Relaxed structures from a DFT study of Cl substituting for Co at the coincidence interface of B20 CoSi(001) with O-terminated α-quartz SiO2(0001)

They can include metastable forms and reference structures, such as a clean host or a free molecule. Learned potentials proposed many of the starting structures, and made any amorphous part.

A slab (ClCo80O84Si116, net moment 20.6 μB), relaxed in r2SCAN with the first 53 atoms held:
281
Lattice="8.7644 0 0 -4.3822 17.5288 0 0 0 35.24" pbc="T T F"
Si 1.779 1.91 15.223
Si 1.935 6.838 15.227
Si 5.923 9.866 15.174
Si 1.665 12.05 15.224
Si -2.712 14.77 15.237
Si 5.79 0.029 15.268
Si 5.902 5.007 15.296
O 5.599 11.293 15.894
O 2.257 5.487 15.989
O 2.32 0.68 16.086
O -2.026 13.551 16.119
O 5.605 1.396 16.151
O 0.958 2.953 16.174
O -3.425 15.816 16.23
O 1.158 16.252 16.186
O 5.63 6.295 16.271
O 6.083 8.739 16.335
O 1.351 13.187 16.349
O 1.503 8 16.36
O 1.635 10.843 16.373
O 6.093 3.86 16.478
Si -2.283 12.115 17.011
Si 5.41 2.585 17.376
Si 5.689 7.503 17.513
Co 2.191 9.478 17.699
Si 1.246 11.928 17.727
Si 1.324 3.064 17.773
Si 1.353 16.142 17.834
Si -3.097 16.15 17.826
Co 2.169 0.791 17.932
Co 6.529 5.221 17.875
Co 2.159 5.287 17.875
Si 1.224 7.343 17.906
Co -2.199 9.685 18.043
Co 2.145 14.01 18.05
Co 6.538 0.801 18.093
Co -2.212 14.024 18.121
Si -0.047 0.686 18.599
Si -0.047 5.081 18.567
Si -0.059 9.455 18.641
Si 4.325 13.792 18.649
Co 3.506 2.916 18.703
Si 4.292 5.077 18.677
Si 4.324 9.534 18.676
Co -0.844 11.763 18.687
Si 4.316 0.619 18.761
Co 7.871 2.94 18.836
Co -0.959 7.318 18.767
Co 3.523 7.393 18.766
Si -0.055 13.936 18.759
Co 3.342 11.687 18.855
Co -0.933 16.084 18.909
Co 3.48 16.097 18.883
O 3.845 3.488 6.538
O -0.763 5.767 6.503
O 3.688 8.128 6.61
O -0.455 11.114 6.559
O -0.421 16.074 6.575
O 7.138 1.267 6.731
O 3.517 12.85 6.785
O 6.395 2.263 7.753
O 1.089 4.449 7.751
O 1.148 9.535 7.787
O 1.084 14.441 7.925
O 2.405 15.055 7.936
O 2.389 5.027 8.037
Si -0.183 5.532 7.992
Si 3.532 3.783 8.101
Si 3.53 8.799 8.071
O 2.455 10.097 8.081
Si -0.075 10.659 8.058
Si 3.466 13.758 8.116
Si -0.101 15.623 8.087
Si 7.649 1.363 8.268
O 4.852 14.473 8.535
O 0.298 2.001 8.615
O 4.865 9.468 8.677
O 0.43 6.815 8.752
O -1.314 9.95 8.806
O -1.335 14.918 8.847
O 2.893 2.532 8.913
O 4.759 4.417 8.935
O 7.416 4.908 8.924
O 0.468 11.816 9.041
O 0.449 16.807 9.043
O 3.002 7.641 9.073
O 7.362 0.179 9.312
O 2.985 12.824 9.346
Si 6.142 9.565 9.65
Si -2.714 14.598 9.605
Si 1.508 2.2 9.672
Si 6.117 4.526 9.796
Si 1.612 7.201 9.769
Si 1.658 12.227 10.037
Si 1.664 17.111 10.048
O 6.434 8.153 10.387
O -2.513 13.222 10.434
O 1.641 0.841 10.512
O 6.432 3.107 10.526
O 1.1 8.462 10.643
O 1.172 3.41 10.688
O -3.091 15.755 10.667
O 1.895 5.978 10.784
O 5.812 10.655 10.805
O 2.121 15.774 10.826
O 5.87 5.641 10.95
O 2.117 10.937 10.897
O 5.529 0.691 11.112
O 1.069 13.341 11.063
Si -2.837 12.09 11.519
Si -2.985 17.125 11.495
Si 1.472 4.677 11.626
Si 6.086 7.114 11.561
Si 1.506 9.65 11.633
Si 5.979 2.115 11.723
Si 1.544 14.668 11.845
O 4.734 7.596 12.313
O 4.552 12.431 12.309
O 0.13 10.05 12.373
O 4.407 17.282 12.363
O 4.73 2.751 12.512
O 0.103 4.939 12.451
O -1.695 17.084 12.466
O 2.695 4.421 12.646
O -1.657 12.009 12.643
O 0.271 15.275 12.617
O 7.234 1.895 12.724
O -1.483 7.052 12.669
O 2.619 9.184 12.7
O 2.718 14.29 12.894
Si 8.18 0.796 13.45
Si 3.84 8.401 13.372
Si -0.638 11.012 13.387
Si -0.651 16.327 13.415
Si 3.779 3.598 13.489
Si -0.538 6.009 13.468
Si 3.832 13.283 13.467
O 0.698 1.521 14.087
O 0.285 17.456 14.109
O 0.655 6.79 14.223
O 4.75 9.492 14.163
O 0.441 11.906 14.205
O 4.722 4.652 14.302
O 4.941 14.137 14.267
O -1.427 10.051 14.434
O 3.05 2.637 14.537
O 3.242 7.378 14.457
O 3.068 12.245 14.477
O -1.494 15.45 14.474
O 7.267 0.054 14.586
O 7.304 5.21 14.552
Co 1.259 2.03 20.025
Si 2.152 4.279 20.014
Si 6.492 4.252 20.014
Co 1.269 6.407 20.047
Co 5.628 6.398 20.019
Si 2.134 8.655 20.036
Co 1.222 10.762 19.988
Co 5.635 2.045 20.084
Si 6.492 8.634 20.075
Co 5.621 10.809 20.119
Si -2.296 12.989 20.102
Si 2.104 13.031 20.121
Co -3.167 15.185 20.124
Si -2.278 17.413 20.102
Si 2.133 17.407 20.129
Co 1.232 15.186 20.177
Si 3.491 2.074 20.878
Si 7.883 2.069 20.901
Co 4.39 4.191 20.939
Si -0.877 6.447 20.855
Si 3.5 6.453 20.869
Si -0.913 10.823 20.863
Si 3.475 10.822 20.913
Si 3.487 15.196 20.946
Co 0.031 4.186 20.953
Co 0.006 8.602 20.957
Co 4.383 8.591 20.97
Co 0.006 12.943 21.015
Co 4.339 12.943 21.046
Si -0.921 15.202 20.976
Co 0.009 17.349 21.05
Co 4.379 17.352 21.039
Co 2.191 0.749 22.238
Co 2.202 5.109 22.198
Co 6.573 5.124 22.176
Si 1.322 7.264 22.241
Co -2.225 9.504 22.236
Co 2.183 9.533 22.236
Co 6.579 0.754 22.273
Si 1.325 2.878 22.282
Si 5.694 2.892 22.293
Si 5.697 7.258 22.263
Si 1.292 11.634 22.328
Si 5.679 11.637 22.334
Co -2.225 13.871 22.274
Co 2.181 13.889 22.304
Si -3.075 16.027 22.337
Si 1.287 16.029 22.374
Co 3.481 2.918 23.142
Si -0.064 5.077 23.057
Si 4.338 5.077 23.074
Co -0.932 7.309 23.105
Co 3.456 7.309 23.116
Si 4.308 9.449 23.123
Si -0.086 9.462 23.089
Si -0.053 0.711 23.159
Si 4.301 0.707 23.185
Co 7.808 2.943 23.151
Co -0.95 11.68 23.18
Si -0.098 13.833 23.16
Si 4.295 13.815 23.187
Co -0.952 16.137 23.233
Co 3.401 16.095 23.227
Co 3.406 11.718 23.255
Co 1.258 6.372 24.344
Co 1.278 2.033 24.434
Si 2.141 4.228 24.404
Co 5.666 6.392 24.394
Co 1.271 10.728 24.427
Co 5.64 2.014 24.457
Si 6.551 4.285 24.504
Si 2.157 8.614 24.46
Si 6.519 8.613 24.476
Co 5.576 10.75 24.477
Si -2.3 12.973 24.528
Co -3.204 15.147 24.453
Co 1.214 15.153 24.494
Si 2.104 17.401 24.615
Si 2.106 12.959 24.725
Si -2.261 17.389 24.666
Si 3.548 6.442 25.249
Si 3.511 2.143 25.35
Si 7.915 2.099 25.31
Co 0.021 4.243 25.307
Co 4.417 4.233 25.314
Si -0.863 6.472 25.275
Co 4.396 8.528 25.349
Co 0.004 8.597 25.273
Si -1.06 15.144 25.262
Co 4.356 17.416 25.344
Si -0.825 10.847 25.356
Co -0.061 13.014 25.368
Si 3.518 15.255 25.414
Si 3.442 10.829 25.489
Co 4.34 12.902 25.493
Co -0.005 17.338 25.54
Co 2.202 5.138 26.439
Si 1.291 7.162 26.53
Co 6.633 5.214 26.624
Co 2.225 9.332 26.64
Co -2.184 9.491 26.598
Co 2.259 0.903 26.697
Co 6.568 0.884 26.683
Co -2.3 13.644 26.692
Co 2.114 14.071 26.72
Si 1.305 2.965 26.849
Co 1.19 11.475 26.846
Si 5.76 11.55 26.78
Si 5.733 3.074 26.873
Si 5.719 7.301 26.912
Co -2.841 16.041 26.907
Si 1.451 16.282 27.131
Co -0.248 14.977 27.221
Co 7.914 3.023 27.447
Si -0.037 9.596 27.441
Si 0.036 0.868 27.469
Co 3.46 3.209 27.534
Si 4.479 5.224 27.454
Co 3.365 7.229 27.512
Co -0.734 7.375 27.499
Si 4.355 9.344 27.521
Co 3.622 16.249 27.497
Si 0.027 5.143 27.576
Si 4.419 14.084 27.564
Si 4.471 1.18 27.651
Si -0.378 12.832 27.652
Si -1.055 16.789 28.069
Si 2.444 5.239 28.738
Si 1.427 8.037 28.731
Cl 3.944 13.181 29.411

A slab (ClCo80O84Si116, net moment 24.8 μB), relaxed in r2SCAN with the first 53 atoms held:
281
Lattice="8.7644 0 0 -4.3822 17.5288 0 0 0 35.24" pbc="T T F"
Si 1.779 1.91 15.223
Si 1.935 6.838 15.227
Si 5.923 9.866 15.174
Si 1.665 12.05 15.224
Si -2.712 14.77 15.237
Si 5.79 0.029 15.268
Si 5.902 5.007 15.296
O 5.599 11.293 15.894
O 2.257 5.487 15.989
O 2.32 0.68 16.086
O -2.026 13.551 16.119
O 5.605 1.396 16.151
O 0.958 2.953 16.174
O -3.425 15.816 16.23
O 1.158 16.252 16.186
O 5.63 6.295 16.271
O 6.083 8.739 16.335
O 1.351 13.187 16.349
O 1.503 8 16.36
O 1.635 10.843 16.373
O 6.093 3.86 16.478
Si -2.283 12.115 17.011
Si 5.41 2.585 17.376
Si 5.689 7.503 17.513
Co 2.191 9.478 17.699
Si 1.246 11.928 17.727
Si 1.324 3.064 17.773
Si 1.353 16.142 17.834
Si -3.097 16.15 17.826
Co 2.169 0.791 17.932
Co 6.529 5.221 17.875
Co 2.159 5.287 17.875
Si 1.224 7.343 17.906
Co -2.199 9.685 18.043
Co 2.145 14.01 18.05
Co 6.538 0.801 18.093
Co -2.212 14.024 18.121
Si -0.047 0.686 18.599
Si -0.047 5.081 18.567
Si -0.059 9.455 18.641
Si 4.325 13.792 18.649
Co 3.506 2.916 18.703
Si 4.292 5.077 18.677
Si 4.324 9.534 18.676
Co -0.844 11.763 18.687
Si 4.316 0.619 18.761
Co 7.871 2.94 18.836
Co -0.959 7.318 18.767
Co 3.523 7.393 18.766
Si -0.055 13.936 18.759
Co 3.342 11.687 18.855
Co -0.933 16.084 18.909
Co 3.48 16.097 18.883
O 3.845 3.488 6.537
O -0.761 5.767 6.503
O 3.689 8.127 6.61
O -0.452 11.112 6.557
O -0.419 16.075 6.574
O 7.139 1.265 6.731
O 3.517 12.85 6.784
O 6.396 2.263 7.751
O 1.089 4.449 7.75
O 1.149 9.534 7.788
O 1.085 14.441 7.925
O 2.406 15.055 7.935
O 2.389 5.027 8.037
Si -0.183 5.532 7.992
Si 3.532 3.784 8.1
Si 3.531 8.799 8.07
O 2.457 10.097 8.08
Si -0.074 10.658 8.058
Si 3.467 13.758 8.115
Si -0.1 15.623 8.086
Si 7.649 1.362 8.267
O 4.853 14.472 8.534
O 0.299 1.999 8.615
O 4.867 9.467 8.675
O 0.43 6.814 8.752
O -1.313 9.95 8.805
O -1.334 14.917 8.845
O 2.894 2.532 8.913
O 4.759 4.417 8.934
O 7.416 4.908 8.924
O 0.469 11.816 9.041
O 0.449 16.806 9.043
O 3.003 7.64 9.072
O 7.362 0.179 9.312
O 2.985 12.824 9.346
Si 6.143 9.565 9.649
Si -2.713 14.599 9.604
Si 1.508 2.201 9.672
Si 6.117 4.526 9.795
Si 1.613 7.202 9.769
Si 1.658 12.228 10.037
Si 1.663 17.111 10.048
O 6.434 8.154 10.388
O -2.513 13.225 10.435
O 1.641 0.844 10.515
O 6.431 3.108 10.526
O 1.101 8.463 10.642
O 1.171 3.413 10.686
O -3.09 15.758 10.663
O 1.896 5.979 10.786
O 5.812 10.657 10.803
O 2.121 15.775 10.827
O 5.869 5.642 10.948
O 2.117 10.938 10.898
O 5.529 0.692 11.111
O 1.068 13.343 11.061
Si -2.837 12.091 11.519
Si -2.984 17.125 11.495
Si 1.473 4.678 11.625
Si 6.086 7.115 11.561
Si 1.507 9.65 11.633
Si 5.979 2.115 11.723
Si 1.544 14.668 11.844
O 4.734 7.597 12.312
O 4.552 12.43 12.309
O 0.13 10.049 12.373
O 4.408 17.281 12.364
O 4.732 2.751 12.513
O 0.104 4.939 12.452
O -1.694 17.083 12.465
O 2.695 4.42 12.645
O -1.656 12.008 12.642
O 0.272 15.274 12.618
O 7.236 1.894 12.722
O -1.483 7.052 12.668
O 2.619 9.184 12.7
O 2.719 14.289 12.893
Si 8.18 0.795 13.449
Si 3.84 8.401 13.372
Si -0.637 11.011 13.387
Si -0.65 16.327 13.415
Si 3.779 3.598 13.489
Si -0.537 6.008 13.468
Si 3.832 13.283 13.467
O 0.698 1.521 14.086
O 0.285 17.456 14.109
O 0.655 6.79 14.223
O 4.75 9.492 14.163
O 0.442 11.906 14.205
O 4.721 4.653 14.303
O 4.941 14.137 14.266
O -1.427 10.051 14.433
O 3.05 2.637 14.537
O 3.242 7.378 14.456
O 3.068 12.245 14.478
O -1.494 15.451 14.475
O 7.267 0.054 14.586
O 7.304 5.21 14.552
Co 1.256 2.042 20.019
Si 6.483 4.25 20.015
Si 2.148 4.279 20.022
Co 5.623 6.393 20.033
Si 2.13 8.649 20.04
Co 1.226 10.766 19.982
Co 5.629 2.052 20.082
Co 1.264 6.402 20.058
Si 6.489 8.626 20.074
Co 5.621 10.8 20.117
Si -2.289 12.98 20.09
Si 2.11 13.033 20.113
Co -3.164 15.171 20.139
Si -2.276 17.423 20.11
Si 2.133 17.411 20.126
Co 1.237 15.179 20.173
Si -0.912 10.808 20.839
Si 3.48 2.071 20.881
Si 7.878 2.068 20.901
Co 4.377 4.195 20.947
Si -0.886 6.445 20.864
Si 3.492 6.448 20.88
Si 3.482 10.817 20.908
Co 0.02 4.191 20.966
Co -0.003 8.589 20.963
Co 4.394 8.58 20.983
Co -0.002 12.925 21.014
Co 4.367 12.958 21.041
Si -0.909 15.216 20.968
Si 3.488 15.211 20.951
Co 0.018 17.355 21.035
Co 4.379 17.351 21.035
Co 2.179 5.116 22.223
Co 6.568 5.117 22.188
Co -2.212 9.523 22.246
Co 2.198 9.514 22.238
Co 2.162 0.761 22.254
Co 6.571 0.756 22.271
Si 1.311 2.885 22.288
Si 5.672 2.89 22.29
Si 5.689 7.242 22.285
Si 1.312 7.255 22.267
Si 1.321 11.626 22.287
Si 5.689 11.643 22.323
Co -2.199 13.869 22.261
Co 2.206 13.877 22.278
Si -3.087 16.028 22.366
Si 1.305 16.032 22.369
Si -0.071 5.08 23.089
Si 4.314 5.07 23.095
Co -0.948 7.303 23.139
Co 3.455 7.294 23.144
Si -0.082 9.442 23.093
Si 4.321 9.441 23.13
Si -0.045 13.838 23.114
Si -0.076 0.705 23.16
Si 4.275 0.696 23.159
Co 3.444 2.941 23.155
Co 7.786 2.951 23.157
Co -0.955 11.696 23.197
Co 3.442 11.716 23.203
Si 4.33 13.854 23.194
Co -0.946 16.086 23.193
Co 3.424 16.085 23.22
Co 1.239 2.043 24.435
Co 5.596 2.006 24.427
Co 1.241 6.382 24.413
Co 5.631 6.367 24.428
Si 2.154 8.611 24.442
Co 1.257 10.74 24.381
Si 2.12 4.246 24.493
Si 6.508 4.255 24.529
Si 6.518 8.603 24.524
Co 5.635 10.751 24.456
Co 1.288 15.122 24.486
Co -3.159 15.17 24.54
Si -2.251 13.005 24.582
Si 2.16 12.972 24.623
Si -2.287 17.4 24.558
Si 2.09 17.362 24.627
Si -0.849 15.115 25.202
Si 3.451 2.092 25.31
Si 7.866 2.084 25.301
Co -0.015 4.23 25.333
Si -0.88 6.446 25.323
Si 3.521 6.439 25.324
Co -0.002 8.589 25.292
Co -0.007 12.951 25.298
Co 4.327 17.416 25.345
Co 4.383 4.21 25.352
Co 4.388 8.558 25.358
Si -0.8 10.816 25.429
Si 3.496 10.831 25.369
Co 4.42 12.922 25.41
Co -0.07 17.363 25.443
Si 3.471 15.265 25.469
Co 6.503 0.888 26.613
Co 2.169 5.152 26.585
Co 6.548 5.18 26.624
Si 1.3 7.332 26.629
Co -2.202 9.515 26.624
Co 2.204 9.462 26.552
Co 2.146 0.819 26.663
Co 2.243 13.825 26.728
Co -2.163 13.956 26.746
Si 1.252 2.963 26.884
Co 1.025 11.481 26.87
Si 5.633 2.999 27.005
Si 5.655 7.285 26.951
Si 5.718 11.63 26.976
Co 0.428 15.487 27.131
Si -1.789 16.245 27.091
Co -3.999 15.993 27.326
Si -0.071 0.877 27.421
Co 7.825 2.979 27.434
Si 4.339 0.887 27.501
Co 3.435 3.006 27.482
Si 4.306 5.154 27.532
Co -0.844 7.342 27.504
Co 3.402 7.305 27.5
Si 4.346 9.447 27.542
Si -0.089 9.495 27.526
Co 3.47 11.607 27.529
Si -0.094 5.065 27.596
Si -0.159 13.264 27.596
Si 4.389 13.686 27.633
Si 1.525 6.375 28.75
Si 1.943 10.3 28.789
Si 1.826 12.743 28.804
Cl 0.479 17.029 29.15
